Relaxed crystal structures

In2HfO5 (Pnma), relaxed in PBE0:
{"group": "Pnma", "cell": {"a": 7.365, "b": 3.625, "c": 15.311}, "sites": [["In", "4c", 0.0972, 0.25, 0.0854], ["In", "4c", 0.1725, 0.25, 0.7411], ["Hf", "4c", 0.1113, 0.25, 0.423], ["O", "4c", 0.2602, 0.25, 0.3163], ["O", "4c", 0.3581, 0.25, 0.5002], ["O", "4c", 0.369, 0.25, 0.1498], ["O", "4c", 0.4086, 0.25, 0.9669], ["O", "4c", 0.4339, 0.25, 0.6783]]}
